Relaxed surfaces of Sc4GeS2 (Cmcm)

Miller indices refer to the conventional cell with roughly a = 3.7 Å, b = 11.8 Å, c = 12.0 Å. A slab's termination, or an adsorbate's site, needn't be the most stable one. Unless it was free, the lattice is the bulk crystal's, which may come from another functional.

A (130) slab (8 Ge, 16 S and 32 Sc atoms), relaxed in r2SCAN:
56
Lattice="8.1935 0 0 0 12.1772 0 0 0 24.9157" pbc="T T F"
Ge 2.036 9.133 7.42
Sc 4.665 9.133 7.73
S 5.484 6.787 7.956
S 5.484 11.479 7.956
Sc 7.99 7.624 8.086
Sc 7.99 10.642 8.086
S 0.587 0.808 8.462
S 0.587 5.281 8.462
Sc 3.033 6.127 8.513
Sc 3.033 12.139 8.513
Sc 6.327 1.433 9.005
Ge 4.047 3.044 8.993
Sc 6.327 4.656 9.005
Sc 1.322 3.044 9.35
Sc 2.313 9.133 10.182
Ge 7.79 9.133 10.328
Sc 5.425 7.583 10.558
Sc 5.425 10.683 10.558
S 2.981 6.822 10.898
S 2.981 11.443 10.898
Sc 0.531 6.118 11.039
Sc 0.531 12.148 11.039
S 6.284 0.706 11.4
S 6.284 5.382 11.4
Sc 3.841 1.505 11.547
Sc 3.841 4.584 11.547
Sc 7.02 3.044 11.914
Ge 1.539 3.044 12.005
Ge 5.18 9.133 12.911
Sc 7.893 9.133 13.002
Sc 2.878 7.593 13.368
Sc 2.878 10.672 13.368
S 0.435 6.795 13.516
S 0.435 11.471 13.516
Sc 6.188 0.03 13.877
Sc 6.188 6.059 13.877
S 3.738 0.734 14.018
S 3.738 5.355 14.018
Sc 1.294 1.494 14.358
Sc 1.294 4.594 14.358
Ge 7.123 3.044 14.588
Sc 4.406 3.044 14.733
Sc 5.397 9.133 15.566
Sc 0.392 7.521 15.911
Ge 2.672 9.133 15.922
Sc 0.392 10.744 15.911
Sc 3.686 0.038 16.403
Sc 3.686 6.05 16.403
S 6.132 6.896 16.454
S 6.132 11.37 16.454
Sc 6.923 1.535 16.83
Sc 6.923 4.554 16.83
S 1.235 0.698 16.96
S 1.235 5.391 16.96
Sc 2.054 3.044 17.186
Ge 4.683 3.044 17.496

A (134) slab (12 Ge, 24 S and 48 Sc atoms), relaxed in r2SCAN:
84
Lattice="8.1935 0 0 2.013 16.3437 0 0 0 27.7921" pbc="T T F"
Ge 1.087 1.822 7.551
Sc 6.68 1.587 7.681
S 7.202 12.174 8.057
Sc 2.794 15.446 8.243
S 5.787 3.83 8.29
Sc 3.334 2.983 8.373
Sc 8.27 4.296 8.902
S 2.5 5.259 8.973
Sc 5.097 12.86 9.212
S 2.549 13.039 9.221
Sc 7.142 10.114 9.461
Sc 5.874 16.15 9.522
Sc 4.972 5.821 9.597
Ge 8.674 16.208 9.639
Ge 7.248 7.435 10.02
Sc 8.318 13.398 9.993
S 4.803 10.485 10.101
Sc 0.782 1.305 10.294
Sc 1.698 7.18 10.346
S 3.254 1.973 10.635
Sc 5.739 2.606 10.747
Sc 2.589 11.211 11.132
S 8.121 3.438 11.224
S 8.208 11.23 11.426
Sc 3.277 14.416 11.382
Sc 2.393 4.172 11.481
Sc 4.89 8.303 11.489
Ge 6.049 14.3 11.481
Sc 7.469 5.661 12.134
S 2.421 8.733 12.136
Sc 5.744 11.636 12.221
Ge 4.743 5.615 12.305
Sc 8.352 15.754 12.284
S 0.636 0.172 12.61
Sc 3.073 1.035 12.965
Sc 8.216 9.165 12.964
S 5.579 1.631 13.17
Sc 8.044 2.362 13.513
Sc 8.897 12.547 13.487
Ge 3.422 12.628 13.5
Sc 2.376 6.484 13.559
S 5.724 9.422 13.563
S 8.111 6.906 14.229
Sc 3.266 9.844 14.233
Ge 2.219 3.7 14.292
Sc 4.938 3.781 14.305
Sc 5.791 13.966 14.279
S 8.256 14.697 14.622
Sc 5.619 7.163 14.828
Sc 2.569 15.293 14.827
S 5.006 16.156 15.182
Sc 5.483 0.574 15.508
Ge 9.093 10.713 15.487
Sc 8.091 4.692 15.571
S 3.221 7.595 15.656
Sc 6.366 10.667 15.658
Ge 7.786 2.028 16.311
Sc 8.946 8.025 16.303
Sc 3.249 12.156 16.311
Sc 2.365 1.912 16.41
S 5.628 5.098 16.366
S 5.714 12.89 16.568
Sc 3.052 5.117 16.66
Sc 8.096 13.722 17.045
S 2.387 14.355 17.157
Sc 3.944 9.148 17.446
Sc 4.86 15.023 17.498
S 0.839 5.843 17.691
Sc 5.517 2.93 17.799
Ge 6.588 8.893 17.772
Ge 5.161 0.12 18.153
Sc 8.863 10.507 18.195
Sc 7.961 0.178 18.27
Sc 6.693 6.214 18.331
S 3.093 3.289 18.571
Sc 0.545 3.468 18.58
S 3.142 11.069 18.819
Sc 5.565 12.032 18.89
Sc 2.308 13.345 19.419
Sc 2.848 0.882 19.549
S 8.048 12.498 19.503
S 6.633 4.154 19.736
Sc 7.155 14.741 20.111
Ge 4.555 14.506 20.241

A (023) slab (16 Ge, 32 S and 64 Sc atoms), relaxed in r2SCAN:
112
Lattice="7.4667 0 0 1.8667 21.6851 0 0 0 28.3346" pbc="T T F"
Sc 3.675 21.653 7.846
Sc 7.527 21.653 7.845
Sc 3.736 2.794 8.032
Sc 7.465 2.783 8.014
Sc 1.871 17.838 8.12
S 1.866 8.169 8.536
S 5.6 8.169 8.532
Sc 3.733 6.4 8.604
Sc 7.468 6.4 8.602
S 3.778 19.271 8.789
S 7.426 19.268 8.787
Ge 1.865 4.373 9.147
Ge 5.602 4.378 9.149
S 1.867 11.63 9.227
S 5.6 11.632 9.237
S 3.734 0.668 9.304
S 7.467 0.704 9.381
Sc 3.735 9.778 9.468
Sc 7.465 9.778 9.467
Ge 1.869 15.529 9.506
Sc 3.731 13.468 9.66
Sc 7.467 13.467 9.661
Ge 5.599 15.351 9.711
Sc 3.855 17.207 10.408
Sc 7.346 17.198 10.401
Sc 1.861 20.181 10.473
Sc 5.607 20.175 10.469
Sc 1.882 1.74 10.722
Sc 5.585 1.741 10.721
Sc 1.867 7.58 11.135
Sc 5.6 7.575 11.132
Sc 3.732 4.654 11.171
Sc 7.468 4.658 11.174
Sc 1.866 11.282 11.815
Sc 5.6 11.29 11.819
S 3.723 13.066 12.144
S 7.476 13.068 12.145
Ge 3.735 9.233 12.29
Ge 7.465 9.231 12.29
S 3.735 2.473 12.393
S 7.466 2.475 12.389
Sc 1.869 14.854 12.422
Sc 5.598 14.826 12.491
Ge 3.73 20.417 12.589
Ge 7.471 20.431 12.623
S 1.867 5.576 12.68
S 5.599 5.573 12.678
S 3.728 16.598 12.83
S 7.472 16.594 12.825
Sc 1.86 18.389 13.039
Sc 5.607 18.396 13.033
Sc 3.716 0.365 13.703
Sc 7.485 0.368 13.704
Sc 1.867 3.392 13.93
Sc 5.601 3.394 13.932
Sc 3.736 6.475 14.17
Sc 7.464 6.483 14.164
Sc 1.867 9.566 14.405
Sc 5.599 9.564 14.403
Sc 3.715 12.59 14.63
Sc 7.484 12.593 14.632
Sc 7.459 16.247 15.302
Sc 3.74 16.254 15.295
S 1.872 18.045 15.504
S 5.595 18.049 15.509
S 1.866 7.382 15.655
S 5.601 7.385 15.657
Ge 1.87 14.226 15.746
Ge 5.596 14.212 15.712
Sc 7.469 19.818 15.844
S 3.734 10.483 15.946
S 7.465 10.485 15.942
Sc 3.731 19.789 15.912
Ge 3.735 3.727 16.044
Ge 7.465 3.725 16.045
S 1.877 21.577 16.191
S 5.591 21.575 16.189
Sc 1.867 1.676 16.52
Sc 5.6 1.668 16.516
Sc 1.866 5.378 17.199
Sc 5.6 5.383 17.202
Sc 3.732 8.3 17.161
Sc 7.468 8.304 17.164
Sc 1.851 11.218 17.613
Sc 5.615 11.217 17.614
Sc 3.739 14.462 17.861
Sc 7.459 14.468 17.866
Sc 1.745 17.436 17.926
Sc 5.72 17.445 17.934
Ge 7.468 19.292 18.623
Sc 1.869 21.175 18.674
Sc 5.599 21.176 18.674
Ge 3.731 19.114 18.829
Sc 3.735 3.18 18.868
Sc 7.465 3.18 18.867
S 3.733 12.253 18.954
S 7.466 12.29 19.03
S 1.867 1.328 19.107
S 5.6 1.325 19.098
Ge 1.868 8.585 19.188
Ge 5.598 8.58 19.186
S 1.822 15.373 19.546
S 5.641 15.375 19.547
Sc 3.732 6.558 19.733
Sc 7.467 6.558 19.73
S 1.867 4.789 19.799
S 5.6 4.789 19.802
Sc 3.729 16.805 20.215
Sc 3.735 10.175 20.32
Sc 7.464 10.164 20.303
Sc 1.925 12.99 20.488
Sc 5.54 12.99 20.49

A (011) slab (6 Ge, 12 S and 24 Sc atoms), relaxed in r2SCAN:
42
Lattice="3.7333 0 0 0 17.0698 0 0 0 28.6243" pbc="T T F"
Sc 0 1.752 7.709
S 0 16.441 8.211
Sc 0 5.088 8.866
Ge 1.867 3.007 9.027
S 1.867 6.818 9.147
Sc 0 14.344 9.442
Sc 1.867 0.097 9.922
Sc 0 8.183 10.389
S 1.867 10.027 10.488
Sc 0 2.841 11.04
Sc 0 11.662 11.24
Ge 1.867 13.778 11.333
Sc 1.867 5.728 11.586
S 0 0.446 11.729
S 1.867 3.444 12.687
Sc 0 15.225 12.711
Sc 1.867 9.225 12.962
Ge 0 7.104 13.056
Sc 1.867 1.049 13.436
S 0 10.925 13.615
Sc 0 4.039 14.312
Sc 1.867 12.574 14.312
S 0 14.223 15.009
Sc 1.867 7.029 15.188
Ge 0 0.975 15.568
Sc 1.867 15.923 15.662
S 1.867 4.634 15.938
Sc 0 9.924 15.913
S 0 7.632 16.895
Sc 1.867 2.351 17.038
Ge 1.867 11.37 17.291
Sc 0 13.486 17.384
Sc 0 5.238 17.584
S 1.867 15.121 18.137
Sc 0 16.965 18.235
Sc 1.867 7.981 18.703
Sc 0 10.805 19.182
S 1.867 1.261 19.478
Ge 1.867 5.071 19.597
Sc 0 2.991 19.758
S 0 8.708 20.413
Sc 0 6.326 20.915

A (023) slab (8 Ge, 16 S and 32 Sc atoms), relaxed in r2SCAN with the first 23 atoms held:
56
Lattice="3.7333 0 0 1.8667 21.6851 0 0 0 28.0396" pbc="T T F"
Sc 1.867 11.318 11.905
S 3.733 13.094 12.188
S 3.733 2.456 12.327
Ge 3.733 9.262 12.377
Sc 1.867 14.847 12.488
S 1.867 5.553 12.649
Ge 3.733 20.432 12.599
S 3.733 16.6 12.788
Sc 1.867 18.376 13.071
Sc 3.733 0.356 13.691
Sc 1.867 3.375 13.872
Sc 3.733 6.479 14.167
Sc 1.867 9.583 14.462
Sc 3.733 12.602 14.643
Sc 3.733 16.267 15.263
S 1.867 18.043 15.547
S 1.867 7.405 15.686
Ge 1.867 14.211 15.736
Sc 3.733 19.796 15.847
Ge 3.733 3.696 15.958
S 3.733 10.502 16.008
S 1.867 21.549 16.147
Sc 1.867 1.639 16.43
Sc 3.733 21.666 7.787
Sc 3.733 2.798 7.981
Sc 1.867 17.707 8.051
Sc 3.733 6.444 8.618
S 1.867 8.209 8.589
S 3.733 19.274 8.744
Ge 1.867 4.394 9.103
S 3.733 0.682 9.296
S 1.867 11.649 9.309
Sc 3.733 9.802 9.541
Ge 1.867 15.444 9.587
Sc 3.733 13.483 9.693
Sc 3.733 17.203 10.421
Sc 1.867 20.162 10.431
Sc 1.867 1.765 10.654
Sc 3.733 4.658 11.135
Sc 1.867 7.61 11.19
Sc 1.867 5.35 17.145
Sc 3.733 8.299 17.197
Sc 1.867 11.179 17.67
Sc 3.733 14.5 17.88
Sc 1.867 17.467 18.063
Ge 3.733 19.272 18.624
Sc 1.867 21.204 18.633
Sc 3.733 3.167 18.798
S 1.867 1.34 19.029
S 3.733 12.28 19.013
Ge 1.867 8.582 19.228
S 1.867 15.305 19.479
S 1.867 4.767 19.749
Sc 3.733 6.529 19.717
Sc 3.733 10.171 20.352
Sc 1.867 13.019 20.497

A (135) slab (12 Ge, 24 S and 48 Sc atoms), relaxed in r2SCAN with the first 33 atoms held:
84
Lattice="8.1935 0 0 -3.6289 18.2745 0 0 0 27.3379" pbc="T T F"
Sc 0.181 12.8 11.492
Sc 2.37 3.401 11.726
Sc 2.552 10.146 11.853
Sc 2.733 16.892 11.98
Sc 4.922 7.493 12.214
S -2.996 17.586 12.383
Sc -0.803 4.74 12.602
Ge 4.695 4.715 12.624
S 0.094 10.446 12.573
Sc -0.539 18.268 12.761
S 2.458 7.815 12.949
Ge -2.143 13.546 12.898
Sc 3.355 13.521 12.92
S 5.548 0.675 13.139
Sc 5.823 10.768 13.308
Sc -0.181 1.369 13.541
Sc 0 8.114 13.669
Sc 0.181 14.859 13.796
Sc 2.37 5.461 14.03
S 2.646 15.554 14.199
Ge 2.143 2.683 14.44
Sc 4.839 2.708 14.418
S 5.736 8.414 14.389
Sc -3.09 16.235 14.577
Sc 0.803 11.489 14.736
Ge 3.499 11.514 14.714
S -0.094 5.783 14.765
S -0.633 16.917 14.955
Sc 3.271 8.736 15.124
Sc 1.832 17.611 15.357
Sc 5.642 6.082 15.485
Sc -2.37 12.827 15.612
Sc -0.181 3.429 15.846
Ge 1.084 1.477 7.542
Sc 6.676 1.242 7.649
Sc -2.866 16.93 7.94
Sc 3.313 2.568 8.502
S 5.778 3.413 8.498
S 5.014 14.45 8.704
Sc -0.656 14.32 8.781
Sc 0.069 3.796 9.165
Sc 0.233 17.502 9.234
S -0.746 11.801 9.252
S 2.481 4.772 9.356
Ge 3.019 17.602 9.406
Sc 2.67 14.8 9.713
Sc 4.969 5.269 9.993
Sc 0.763 0.673 10.199
Sc -0.865 9.549 10.447
Sc 5.187 12.4 10.377
S 3.237 1.286 10.614
S 2.611 12.417 10.638
Ge -0.959 6.798 10.721
Sc 5.718 1.918 10.806
Sc 1.691 6.556 10.94
S 4.95 9.858 11.037
Sc -2.416 15.573 11.022
Ge 0.35 15.593 11.117
S -0.091 2.688 11.379
S 0.09 13.546 15.958
Ge 7.796 0.58 16.16
S 3.259 6.384 16.293
Sc 2.342 0.64 16.367
Sc -1.684 9.661 16.401
Sc 2.488 14.282 16.512
Ge 0.963 9.463 16.639
S 5.589 3.8 16.716
S 4.973 14.893 16.705
Sc 0.873 6.699 16.877
Sc 3.013 3.881 16.974
Sc -0.758 15.578 17.151
Sc 3.251 10.947 17.342
Sc 5.495 1.404 17.565
Ge 1.649 16.849 17.934
S 0.782 4.481 17.978
S 5.733 11.449 17.986
Sc 4.381 16.922 17.987
Sc -0.04 12.386 18.137
S 3.192 1.735 18.584
S 2.431 12.791 18.835
Sc 4.891 13.645 18.845
Sc -0.533 17.574 19.344
Sc 1.508 14.934 19.69
Ge -1.11 14.816 19.812

A (012) slab (8 Ge, 16 S and 32 Sc atoms), relaxed in r2SCAN with the first 26 atoms held:
56
Lattice="3.7333 0 0 0 26.845 0 0 0 25.6846" pbc="T T F"
Ge 0 5.362 10.897
Sc 1.867 19.363 11.192
Sc 1.867 23.078 11.349
Sc 0 16.345 11.39
S 0 24.875 11.408
Sc 1.867 13.229 11.486
Sc 1.867 26.652 11.486
S 0 1.583 11.564
Sc 1.867 3.38 11.623
Sc 0 10.113 11.581
Sc 1.867 7.095 11.78
Ge 0 21.097 12.074
S 1.867 17.451 12.808
S 0 14.338 12.876
Ge 1.867 10.692 13.61
Sc 0 24.694 13.905
Sc 0 1.563 14.062
S 1.867 3.36 14.121
Sc 1.867 21.676 14.103
Sc 0 5.137 14.199
Sc 0 18.559 14.199
S 1.867 6.914 14.277
Sc 0 8.711 14.336
Sc 1.867 15.443 14.294
Sc 0 12.425 14.493
Ge 1.867 26.427 14.787
S 0 3.916 7.438
S 1.867 19.547 8.517
Sc 0 14.061 8.564
Sc 1.867 11.126 8.718
Sc 0 17.802 8.742
S 1.867 23.053 8.739
Ge 1.867 26.834 8.663
Sc 1.867 4.81 8.776
Sc 0 24.917 8.894
Sc 0 1.879 8.969
Sc 0 7.678 9.057
Sc 0 21.27 9.208
Ge 1.867 15.78 9.423
S 1.867 9.032 10.12
S 0 12.115 10.106
S 1.867 19.674 15.579
S 0 22.757 15.564
Ge 0 16.008 16.261
Sc 1.867 10.518 16.476
Sc 1.867 24.11 16.628
Sc 1.867 3.065 16.715
Sc 1.867 6.871 16.79
Sc 0 0.134 16.909
S 0 8.736 16.946
Sc 1.867 13.987 16.943
Ge 0 4.955 17.022
Sc 0 20.662 16.966
Sc 1.867 17.727 17.121
S 0 12.241 17.168
S 1.867 1.028 18.247

A (001) slab (2 Ge, 4 S and 8 Sc atoms), relaxed in r2SCAN with the first 5 atoms held:
14
Lattice="3.7333 0 0 1.8667 5.9811 0 0 0 26.341" pbc="T T F"
Sc 3.733 3.247 12.04
S 1.867 1.619 12.802
Sc 0 0 13.539
S 3.733 4.362 14.275
Sc 1.867 2.734 15.037
S 1.867 1.851 7.936
Sc 3.733 0.124 8.047
Sc 3.733 3.408 8.869
Sc 1.867 0.738 10.441
Ge 1.867 4.707 10.583
Ge 3.733 1.188 16.382
Sc 3.733 5.168 16.717
Sc 1.867 2.625 18.104
S 3.733 4.007 18.962

A (131) slab (8 Ge, 16 S and 32 Sc atoms), relaxed in r2SCAN with the first 17 atoms held:
56
Lattice="8.1935 0 0 2.5516 12.4784 0 0 0 25.2621" pbc="T T F"
Sc 5.461 8.745 10.851
S 2.996 9.435 11.261
Sc 8.732 10.098 11.672
S 6.275 10.76 12.083
Sc 3.81 11.45 12.493
Sc 2.909 5.134 12.835
Ge 5.233 6.725 12.801
Sc 7.929 6.733 12.769
S 8.638 4.335 12.913
Sc 6.18 3.561 13.002
S 3.723 2.786 13.091
Sc 4.432 0.389 13.235
Ge 7.128 0.396 13.202
Sc 1.258 1.988 13.168
Sc 2.909 8.15 13.511
S 8.638 8.84 13.921
Sc 6.18 9.502 14.332
Ge 2.088 8.065 7.43
S 5.57 5.495 7.455
S 8.844 3.898 7.563
Sc 8.094 6.299 7.699
Sc 4.735 7.823 7.718
Ge 4.106 1.88 7.846
Sc 3.146 4.566 7.857
Sc 6.379 3.206 8.023
Sc 1.541 1.615 8.06
Sc 7.954 9.246 8.329
S 5.478 10.087 8.45
Sc 2.97 10.456 8.989
S 8.8 11.344 9.32
Sc 6.371 12.075 9.717
Sc 2.326 7.312 10.091
Sc 5.462 5.715 10.174
Ge 7.792 7.315 10.188
Sc 8.795 4.062 10.312
S 3.013 4.921 10.306
Sc 6.959 0.942 10.542
Sc 3.848 2.59 10.537
S 6.323 3.382 10.492
Ge 1.508 1.021 10.592
S 3.732 10.173 14.73
Sc 9.471 10.831 15.195
Sc 8.62 4.551 15.381
Sc 5.459 6.174 15.385
Sc 3.733 2.943 15.558
Sc 6.999 1.457 15.672
S 6.165 3.8 15.725
Ge 2.712 6.114 15.713
Sc 4.528 12.335 15.662
S 1.265 2.239 15.911
Ge 4.616 0.121 15.998
Sc 8.578 7.664 16.088
Sc 3.578 8.633 16.696
S 6.128 8.171 16.777
Sc 7.151 10.369 17.395
S 9.522 9.548 17.519

A (132) slab (10 Ge, 20 S and 40 Sc atoms), relaxed in r2SCAN:
70
Lattice="8.1935 0 0 -3.0902 13.3414 0 0 0 26.998" pbc="T T F"
Sc 2.088 8.57 7.794
S -0.241 9.427 7.896
Ge 4.076 0.496 8.116
S 0.603 2.484 8.233
Sc 1.521 0.173 8.284
S 5.506 4.089 8.446
Sc 6.346 1.749 8.539
Sc 3.066 3.214 8.643
Ge 2.124 6.116 8.679
Sc -0.235 4.761 8.849
Sc 5.701 10.208 8.86
S 3.162 10.536 8.853
Sc 4.744 6.349 9.156
Sc 0.74 11.203 9.436
Sc -0.209 7.728 9.912
S 5.528 8.3 10.48
Sc 3.832 12.354 10.54
Ge -1.588 12.313 10.61
Sc 3.814 0.635 10.87
S 6.299 1.42 10.996
Sc 0.54 2.255 10.964
S 3.001 2.975 11.122
Sc 3.15 9.138 11.108
Sc 5.459 3.789 11.157
Sc 2.351 5.376 11.339
Ge -0.364 5.367 11.49
S 0.623 9.451 11.51
Sc -1.84 9.994 12.122
Sc 5.455 6.62 12.444
S 2.977 7.236 12.895
Sc 1.311 11.304 13.042
Ge 4.021 11.291 13.038
Sc -1.839 12.861 13.358
S 3.71 0.33 13.453
Sc 6.18 1.104 13.499
S 0.458 1.878 13.545
Sc 0.539 7.774 13.499
Sc 2.917 2.688 13.64
Sc -0.234 4.245 13.956
Ge 5.249 4.258 13.96
S -1.9 8.313 14.103
Sc 3.816 8.929 14.554
Sc 2.917 5.555 14.876
S 0.454 6.097 15.488
Ge 1.441 10.181 15.508
Sc -1.274 10.173 15.659
Sc 3.812 11.76 15.841
Sc 6.12 6.411 15.89
S -1.923 12.574 15.876
S 6.062 0.788 16.002
Sc 0.537 13.293 16.034
Sc 0.354 1.572 16.128
Ge 2.665 3.236 16.388
Sc 5.439 3.195 16.458
S 3.743 7.249 16.518
Sc 1.287 7.821 17.086
Sc 0.337 4.346 17.562
Sc 4.527 9.2 17.842
S 6.109 5.013 18.145
Sc 3.57 5.341 18.138
Sc 1.312 10.788 18.149
Ge -1.047 9.433 18.319
Sc -1.989 12.335 18.355
Sc 6.015 0.459 18.459
S 3.764 11.46 18.552
Sc 2.646 2.034 18.714
S 0.474 13.065 18.765
Ge 0.092 1.712 18.882
S 1.318 6.122 19.102
Sc -1.011 6.979 19.204

A (116) slab (12 Ge, 24 S and 48 Sc atoms), relaxed in r2SCAN:
84
Lattice="6.2656 0 0 0.4079 24.6071 0 0 0 25.5978" pbc="T T F"
Sc 2.347 23.016 7.63
Ge 1.379 1.184 7.711
S 3.313 20.59 7.757
S 5.377 4.586 8.208
S 3.149 7.576 8.224
Sc 3.374 2.965 8.406
Sc 5.67 24.599 8.356
Sc 5.261 8.956 8.551
Sc 3.395 11.788 8.701
Sc 1.027 6.246 8.826
S 5.28 16.042 8.756
Sc 4.405 18.455 8.866
Ge 0.797 11.234 8.988
Sc 1.356 19.949 9.32
Sc 6.235 13.782 9.423
S 2.233 17.59 9.602
Ge 0.606 22.681 9.678
Sc 0.214 2.872 9.802
Sc 4.299 21.64 9.941
Sc 4.271 5.994 10.008
Sc 2.196 0.005 10.112
S 4.324 1.487 10.127
S 2.221 4.438 10.081
Sc 2.303 9.127 10.087
Sc 3.423 15.513 10.511
S 4.243 13.008 10.673
Ge 6.24 7.918 10.86
Sc 6.434 16.882 10.923
Sc 5.291 10.635 11.114
Ge 5.608 19.572 11.182
S 1.181 14.548 11.433
S 1.038 1.438 11.843
Sc 5.668 24.444 11.797
Sc 3.19 2.864 11.899
Sc 3.186 18.502 11.876
S 3.496 22.994 11.914
Sc 1.294 5.794 12.029
Sc 2.227 12.269 12.024
Sc 1.359 21.486 11.98
S 3.189 9.879 12.356
Ge 5.014 4.906 12.594
Sc 4.244 7.578 12.824
Sc 5.358 13.765 12.774
Ge 4.589 16.437 13.004
S 6.414 11.464 13.242
Sc 1.11 9.073 13.574
Sc 2.043 15.548 13.569
Sc 2.386 24.464 13.618
Sc 0.151 2.84 13.722
Sc 6.412 18.479 13.698
S 6.514 22.956 13.684
S 2.299 19.905 13.755
Sc 4.343 21.505 13.801
S 2.155 6.794 14.164
Ge 3.994 1.77 14.416
Sc 4.312 10.707 14.484
Sc 3.168 4.46 14.675
Ge 3.362 13.425 14.738
S 5.359 8.335 14.925
Sc 6.179 5.83 15.087
Sc 1.034 12.216 15.511
S 1.116 16.905 15.517
S 5.278 19.855 15.471
Sc 1.141 21.337 15.486
Sc 5.331 15.349 15.59
Sc 5.711 24.309 15.657
Sc 3.123 18.47 15.796
Ge 3.138 23.269 15.92
S 1.104 3.753 15.996
Sc 3.367 7.561 16.175
Sc 1.981 1.394 16.278
Ge 2.54 10.109 16.61
Sc 5.197 2.887 16.731
S 4.322 5.3 16.842
Sc 2.31 15.097 16.772
Sc 6.207 9.554 16.896
Sc 4.341 12.387 17.047
Sc 6.229 18.378 17.191
Sc 4.34 21.351 17.242
S 6.454 13.766 17.374
S 4.226 16.756 17.39
S 0.024 0.753 17.841
Ge 1.958 20.159 17.886
Sc 1.398 22.934 17.968

A (010) slab (4 Ge, 8 S and 16 Sc atoms), relaxed in r2SCAN:
28
Lattice="3.7333 0 0 0 12.1772 0 0 0 26.3488" pbc="T T F"
Sc 0 1.466 7.804
Sc 0 4.622 7.804
S 0 6.96 8.465
S 0 11.306 8.465
Ge 1.867 3.044 8.905
Sc 0 9.133 9.641
Sc 1.867 6.219 10.155
Sc 1.867 12.047 10.155
Sc 0 3.044 10.903
Ge 1.867 9.133 11.516
S 0 0.695 11.77
S 0 5.394 11.77
Sc 0 7.573 12.952
Sc 0 10.693 12.952
Sc 1.867 1.484 13.397
Sc 1.867 4.605 13.397
S 1.867 6.783 14.579
S 1.867 11.483 14.579
Ge 0 3.044 14.833
Sc 1.867 9.133 15.445
Sc 0 0.131 16.194
Sc 0 5.958 16.194
Sc 1.867 3.044 16.707
Ge 0 9.133 17.443
S 1.867 0.871 17.884
S 1.867 5.217 17.884
Sc 1.867 7.555 18.545
Sc 1.867 10.711 18.545
